Relaxed structures: Si0.03125Ge0.96875/Si0.625Ge0.375 on Si(110)

Each layer is strained to the substrate's lattice, and an alloy is one quasirandom cell.

A superlattice of the two layers (Ge86Si42), relaxed in r2SCAN:
128
Lattice="7.682 0 0 0 10.864 0 0 0 31.968" pbc="T T T"
Si -0.001 0.044 1.002
Ge 3.845 0.015 1.022
Ge 1.91 4.044 0.977
Ge 5.771 4.053 1.027
Ge 3.842 5.45 1.028
Ge 7.679 5.483 0.998
Ge 1.886 9.507 1.033
Ge 5.799 9.491 0.987
Ge 0 1.31 3.026
Ge 1.912 2.742 3.031
Ge 5.767 8.184 3.039
Ge 3.841 1.335 3.054
Ge 5.77 2.736 3.057
Ge 0.002 6.767 3.054
Ge 3.839 6.773 3.055
Ge 1.915 8.185 3.064
Ge 0.001 0.029 5.093
Ge 3.84 0.031 5.097
Ge 1.916 4.044 5.083
Ge 5.766 4.044 5.098
Ge 0 5.459 5.092
Ge 3.841 5.458 5.096
Ge 1.92 9.484 5.103
Ge 5.762 9.484 5.086
Ge 3.841 1.339 7.136
Ge 1.914 2.739 7.132
Ge 5.767 2.738 7.141
Ge 0 6.766 7.132
Ge 3.841 6.772 7.138
Ge 1.917 8.179 7.14
Ge 5.764 8.181 7.129
Ge 0 1.313 7.16
Si 0 0.021 9.166
Ge 3.84 0.028 9.174
Ge 1.921 4.051 9.172
Ge 5.761 4.051 9.177
Ge 0 5.46 9.174
Ge 3.841 5.461 9.174
Ge 1.895 9.506 9.17
Ge 5.787 9.506 9.164
Ge 0 1.306 11.177
Ge 3.841 1.333 11.217
Ge 1.913 2.733 11.209
Ge 5.768 2.733 11.21
Ge -0.001 6.771 11.213
Ge 3.841 6.779 11.206
Ge 1.916 8.186 11.204
Ge 5.765 8.187 11.201
Ge -0.001 0.033 13.25
Ge 3.842 5.458 13.241
Ge 1.919 9.481 13.249
Ge 5.762 9.479 13.25
Ge 3.841 0.031 13.262
Ge 1.917 4.047 13.251
Ge 5.765 4.043 13.251
Ge 7.681 5.462 13.254
Ge 0.002 1.34 15.302
Ge 3.838 1.34 15.307
Ge 1.921 2.77 15.316
Ge 5.761 2.765 15.315
Ge 0.002 6.743 15.315
Ge 3.839 6.738 15.304
Ge 1.922 8.168 15.282
Ge 5.76 8.164 15.286
Si 0.004 0.036 17.291
Si 3.836 0.042 17.293
Si 1.921 4.081 17.313
Si 5.76 4.091 17.298
Si 0.002 5.41 17.295
Si 3.838 5.415 17.29
Ge 1.922 9.524 17.292
Ge 5.759 9.544 17.281
Si 3.847 1.389 19.202
Si 7.676 1.385 19.201
Si 1.917 2.717 19.234
Si 5.765 2.727 19.208
Si 0.02 6.764 19.201
Si 3.82 6.766 19.199
Si 1.918 8.102 19.199
Ge 5.764 8.125 19.249
Si 5.77 4.04 21.147
Ge 1.912 9.467 21.139
Ge 3.865 0.006 21.15
Ge 7.66 0.038 21.179
Si 1.909 4.019 21.19
Ge 0.003 5.429 21.179
Ge 3.835 5.395 21.151
Si 5.772 9.477 21.209
Si 5.787 8.154 23.139
Si 0.025 1.364 23.171
Ge 3.814 1.362 23.165
Si 1.895 2.746 23.158
Ge 5.787 2.752 23.153
Ge 3.872 6.758 23.165
Si 7.653 6.762 23.168
Ge 1.896 8.133 23.155
Si 3.84 0.03 25.128
Si 0.004 0.056 25.114
Si 1.912 4.072 25.104
Si 5.768 4.091 25.131
Si 3.84 5.405 25.126
Si 7.681 5.432 25.105
Ge 1.915 9.523 25.141
Ge 5.769 9.528 25.09
Si 3.848 1.39 27.029
Si 7.676 1.389 27.037
Si 1.916 2.723 27.045
Si 5.767 2.73 27.041
Si 0.022 6.76 27.031
Si 3.818 6.758 27.035
Si 1.916 8.1 27.046
Ge 5.765 8.122 27.077
Ge 3.865 0.006 28.974
Ge 7.662 0.035 29.008
Si 1.908 4.016 29.012
Si 5.772 4.041 28.981
Ge 0.005 5.425 29.007
Ge 3.835 5.395 28.994
Ge 1.913 9.471 28.979
Si 5.772 9.483 29.033
Si 0.023 1.34 31.012
Ge 3.817 1.363 30.981
Si 1.89 2.716 30.962
Ge 5.794 2.726 30.966
Ge 3.874 6.791 30.984
Si 7.652 6.785 30.974
Ge 1.891 8.144 30.998
Si 5.792 8.169 30.967
